Relaxed surfaces of SrTa2Ir2 (I4/mmm)

Miller indices refer to the conventional cell with roughly a = 4.5 Å, c = 10.7 Å. A slab's termination, or an adsorbate's site, needn't be the most stable one. Unless it was free, the lattice is the bulk crystal's, which may come from another functional.

A (001) slab (12 Ir, 6 Sr and 12 Ta atoms), relaxed in r2SCAN:
30
Lattice="6.3175 0 0 0 6.3175 0 0 0 31.4081" pbc="T T F"
Sr 0 0 7.644
Ir 3.159 0 9.137
Ir 0 3.159 9.138
Ta 1.58 1.58 10.344
Ta 4.737 1.58 10.344
Ta 1.58 4.738 10.344
Ta 4.737 4.738 10.344
Ir 0 0 11.639
Ir 3.159 3.159 11.674
Sr 3.159 0 13.032
Sr 0 3.159 13.028
Ir 0 0 14.4
Ir 3.159 3.159 14.417
Ta 1.577 1.579 15.704
Ta 4.741 1.579 15.704
Ta 1.577 4.738 15.704
Ta 4.741 4.738 15.704
Ir 3.159 0 16.991
Ir 0 3.159 17.009
Sr 0 0 18.38
Sr 3.159 3.159 18.376
Ir 3.159 0 19.734
Ir 0 3.159 19.769
Ta 1.58 1.579 21.065
Ta 4.737 1.579 21.065
Ta 1.58 4.739 21.065
Ta 4.737 4.739 21.065
Ir 0 0 22.27
Ir 3.159 3.159 22.271
Sr 0 3.159 23.764

A (001) slab (6 Ir, 3 Sr and 6 Ta atoms), relaxed in r2SCAN with the first 5 atoms held:
15
Lattice="4.4671 0 0 0 4.4671 0 0 0 30.0389" pbc="T T F"
Ir 2.234 2.234 13.036
Ta 2.234 0 14.335
Ta 0 2.234 14.335
Ir 0 0 15.634
Sr 2.234 2.234 17.003
Ir 0 0 7.78
Ta 2.234 0 8.974
Ta 0 2.234 8.974
Ir 2.234 2.234 10.276
Sr 0 0 11.648
Ir 0 0 18.377
Ta 2.234 0 19.685
Ta 0 2.234 19.685
Ir 2.234 2.234 20.922
Sr 0 0 22.391
